Relaxed point defects in Al4SnO7 (Pmn21)

Each is one defect in a periodic cell, named by the atoms that it adds and removes. Nearby atoms may have rearranged, and its site needn't be the most stable one. Unless it was free, the lattice is the bulk crystal's, which may come from another functional.

Na in place of one Sn atom (Al32NaO56Sn7, charge +1), loosely relaxed in r2SCAN:
96
Lattice="0 -10.3546 0 0 -5.1773 9.9329 -12.64 0 0" pbc="T T T"
Al -10.927 -9.588 0.077
Al -9.458 -1.633 0.134
O -12.4 -8.582 0.417
Al -10.692 -4.406 0.377
O -1.419 -0.65 0.363
O -1.794 -5.863 0.462
O -11.055 -0.904 0.483
O -4.671 -6.37 0.603
O -12.363 -3.826 0.601
O -2.732 -8.397 0.716
O -4.352 -1.032 0.711
O -2.493 -3.139 0.778
O -9.744 -8.553 0.946
O -8.188 -0.805 0.883
O -9.548 -5.773 1.046
O -9.701 -3.122 1.016
Sn -12.62 -1.866 1.69
Na -0.636 -6.781 2.205
Al -5.023 -6.042 2.238
Al -4.758 -11.247 2.362
Al -3.282 -8.565 2.414
Al -3.165 -3.504 2.406
Al -8.282 -5.957 2.461
Al -7.807 -11.164 2.551
O -6.651 -6.691 2.593
O -4.748 -4.333 2.633
Al -9.437 -8.711 2.686
Al -9.381 -3.333 2.727
O -4.713 -9.533 2.779
O -7.935 -4.3 2.908
O -6.284 -1.606 2.896
O -7.878 -9.479 3.049
O -1.809 -8.886 3.239
O -3.807 -7.017 3.205
O -1.845 -4.209 3.223
O -3.539 -1.927 3.214
O -10.782 -9.418 3.429
O -9.235 -7.099 3.432
O -10.759 -4.094 3.365
O -9.037 -12.134 3.462
Sn -6.286 -8.455 4.056
Sn -6.201 -3.455 4.058
Al -3.124 -12.027 4.927
Al -1.562 -9.372 4.87
Al -3.186 -6.861 4.914
Al -1.532 -4.306 4.897
Al -11.097 -4.298 5.038
Al -11.161 -9.516 5.091
Al -9.565 -12.011 5.169
O -1.626 -11.111 5.169
Al -9.603 -6.958 5.188
O -1.607 -6.05 5.239
O -11.084 -6.021 5.439
O -11.126 -11.233 5.488
O -0.04 -8.733 5.493
O -0.014 -3.602 5.464
O -4.502 -11.372 5.683
O -2.838 -8.44 5.739
O -4.471 -6.118 5.742
O -2.758 -3.257 5.71
O -8.166 -6.353 5.849
O -9.818 -3.305 5.861
O -8.257 -11.301 5.956
O -9.96 -8.531 6.022
Sn -0.163 -12.079 6.631
Sn -0.109 -6.884 6.658
Al -3.156 -13.796 7.445
Al -4.758 -11.221 7.367
Al -4.716 -6.045 7.432
Al -9.248 -13.918 7.538
Al -3.105 -8.633 7.497
Al -7.772 -6.164 7.495
Al -7.784 -11.261 7.582
Al -9.347 -8.82 7.695
O -7.743 -4.426 7.821
O -6.24 -11.991 7.948
O -4.612 -9.518 7.864
O -4.631 -4.333 7.881
O -7.74 -9.541 7.985
O -6.213 -6.824 7.978
O -3.46 -12.188 8.149
O -1.709 -14.373 8.153
O -1.645 -9.183 8.204
O -3.404 -7.012 8.216
O -10.558 -14.613 8.365
O -8.962 -12.357 8.434
O -9.038 -7.166 8.38
O -10.443 -9.804 8.618
Sn -6.202 -13.846 9.152
Sn -6.133 -8.628 9.173
Al -1.426 -14.479 9.827
O -11.846 -12.436 9.824
Al -9.971 -12.271 9.883
Al -3.139 -11.964 9.895
Al -1.326 -9.479 9.876
Al -2.908 -6.76 9.923

Na in place of one Sn atom (Al64NaO112Sn15, charge -1), relaxed in r2SCAN:
192
Lattice="0 -10.3546 -9.9329 0 10.3546 -9.9329 12.64 0 -9.9329" pbc="T T T"
O 10.753 1.015 -26.479
Al 9.551 -1.692 -24.766
Al 11.111 0.872 -24.821
O 11.07 -0.845 -24.401
O 9.853 -3.291 -24.005
O 8.183 -1.014 -24.021
O 9.867 1.889 -23.988
Al 7.846 -0.872 -22.353
Al 9.42 -3.474 -22.279
Al 4.801 -0.886 -22.348
Al 9.408 1.697 -22.272
O 6.327 -1.612 -21.855
O 4.765 0.831 -21.93
O 7.891 0.843 -21.933
O 10.818 -4.089 -21.547
O 9.094 -1.875 -21.52
O 10.779 1.034 -21.521
O 9.099 3.294 -21.505
O 10.766 6.187 -21.519
Sn 6.335 -3.451 -20.65
Sn 6.308 1.74 -20.631
Al 11.108 -4.312 -19.867
Al 1.519 0.857 -19.873
Al 11.118 0.886 -19.855
Al 11.118 6.061 -19.852
Al 9.515 -6.883 -19.781
Al 3.125 -1.72 -19.792
Al 9.555 -1.682 -19.801
Al 9.553 3.485 -19.786
O 1.611 -0.881 -19.472
O 11.075 -0.831 -19.455
O 10.917 -5.956 -19.416
O 11.076 4.337 -19.442
O 9.824 -8.515 -19.062
O 8.056 -6.337 -19.068
O 2.816 1.839 -19.061
O 4.586 4.016 -19.066
O 9.863 -3.268 -19.036
O 4.499 -1.062 -19.042
O 8.189 -1.005 -19.047
O 9.865 1.888 -19.02
O 8.186 4.148 -19.026
O 9.838 7.036 -19.03
Sn 0 -1.641 -18.206
Al 4.789 -6.068 -17.357
Al 7.825 -6.095 -17.397
Al 4.804 -0.892 -17.373
Al 7.851 -0.887 -17.378
Al 4.816 4.26 -17.395
Al 7.852 4.286 -17.357
Al 9.408 -8.674 -17.34
Al 3.237 -3.495 -17.306
Al 9.422 -3.5 -17.326
Al 3.232 1.68 -17.339
Al 9.412 1.686 -17.303
Al 9.404 6.859 -17.308
O 7.899 -4.368 -17.007
O 4.762 -4.344 -16.956
O 4.762 0.829 -16.971
O 7.891 0.832 -16.955
O 4.742 5.988 -17.007
O 7.88 6.01 -16.957
O 6.329 -1.616 -16.868
O 6.305 -6.788 -16.83
O 6.336 3.567 -16.828
O 9.09 -7.079 -16.559
O 1.881 -4.183 -16.551
O 10.775 1.008 -16.551
O 3.55 3.276 -16.557
O 10.761 6.172 -16.553
O 9.097 8.46 -16.551
O 10.784 -4.136 -16.54
O 3.545 -1.894 -16.548
O 9.089 -1.907 -16.548
O 1.888 1.013 -16.544
O 9.112 3.284 -16.539
Sn 6.327 -8.648 -15.668
Sn 6.348 -3.475 -15.693
Sn 6.315 1.706 -15.668
Sn 6.294 6.88 -15.693
Al 1.53 -4.303 -14.884
Al 11.117 -4.299 -14.879
Al 1.531 0.871 -14.886
Al 11.113 0.871 -14.882
Al 1.524 6.056 -14.877
Al 11.112 6.052 -14.886
Al 3.086 -6.873 -14.817
Al 9.554 -6.88 -14.845
Al 3.09 -1.692 -14.831
Al 9.552 -1.707 -14.832
Al 3.086 3.475 -14.843
Al 9.556 3.481 -14.818
O 1.567 -6.021 -14.459
O 11.08 -6.029 -14.498
O 11.072 -0.853 -14.481
O 1.571 -0.846 -14.464
O 1.56 4.326 -14.496
O 11.075 4.333 -14.462
O 0.001 -3.576 -14.396
O 0.001 1.6 -14.394
O 4.456 -6.19 -14.081
O 8.2 -6.198 -14.079
O 2.789 -3.291 -14.071
O 9.857 -3.3 -14.053
O 4.457 -1.014 -14.085
O 8.19 -1.023 -14.083
O 2.774 1.889 -14.054
O 9.854 1.879 -14.063
O 4.439 4.158 -14.076
O 8.186 4.165 -14.084
O 2.784 7.055 -14.051
O 4.45 9.332 -14.08
Sn 0 -6.917 -13.161
Sn -0.001 -1.752 -13.175
Sn -0.001 3.439 -13.2
Al 4.789 -6.062 -12.41
Al 7.846 -6.064 -12.414
Al 4.795 -0.871 -12.417
Al 7.84 -0.887 -12.417
Al 4.795 4.291 -12.412
Al 7.852 4.292 -12.413
Al 3.238 -8.673 -12.339
Al 3.222 -3.473 -12.344
Al 9.4 -3.497 -12.34
Al 3.234 1.697 -12.338
Al 9.403 1.68 -12.34
Al 3.242 6.859 -12.337
O 4.736 -4.342 -11.992
O 7.878 -4.347 -11.997
O 4.752 0.844 -11.998
O 7.877 0.83 -11.999
O 4.764 6.009 -11.995
O 7.906 6.012 -11.993
O 6.321 -6.784 -11.918
O 6.314 -1.613 -11.922
O 6.321 3.571 -11.919
O 1.876 -9.375 -11.616
O 3.554 -7.079 -11.587
O 1.823 -4.089 -11.613
O 3.548 -1.875 -11.584
O 9.076 -1.904 -11.583
O 1.862 1.034 -11.587
O 10.766 0.979 -11.616
O 3.543 3.295 -11.57
O 9.087 3.275 -11.589
O 1.875 6.188 -11.584
O 3.566 8.451 -11.579
Sn 6.307 -3.451 -10.717
Sn 6.335 1.74 -10.699
Al 1.533 -4.312 -9.934
Al 3.085 -1.681 -9.866
Al 9.518 -1.721 -9.862
Al 1.523 0.887 -9.921
Al 11.123 0.857 -9.94
Al 3.088 3.486 -9.852
Al 1.523 6.062 -9.917
Al 3.126 -6.883 -9.845
O 1.724 -5.956 -9.481
O 11.031 -0.881 -9.541
O 1.566 -0.83 -9.519
O 1.565 4.338 -9.507
O 0.001 -8.942 -9.388
O 0.001 -3.563 -9.446
O 0 1.619 -9.424
O 0 6.788 -9.422
O 2.778 -3.267 -9.102
O 8.143 -1.063 -9.113
O 4.451 -1.004 -9.111
O 2.775 1.889 -9.086
O 4.454 4.149 -9.092
O 2.803 7.036 -9.095
Na -0.001 -6.928 -8.359
Sn 0 -1.766 -8.247
Sn -0.001 3.457 -8.221
Al 3.219 -3.499 -7.392
Al 4.79 -0.886 -7.443
Al 7.837 -0.893 -7.443
Al 3.229 1.687 -7.369
O 4.751 0.833 -7.021
O 7.88 0.828 -7.039
O 6.312 -1.615 -6.936
O 1.857 -4.135 -6.605
O 3.552 -1.906 -6.612
O 1.867 1.008 -6.616
O 3.529 3.285 -6.604
Al 3.088 -1.707 -4.898
Al 1.529 0.871 -4.948
O 1.568 -0.853 -4.546
O 0 -3.588 -4.421
O 0.001 1.592 -4.445
O 2.787 1.88 -4.129
Sn 0 -1.718 -3.247
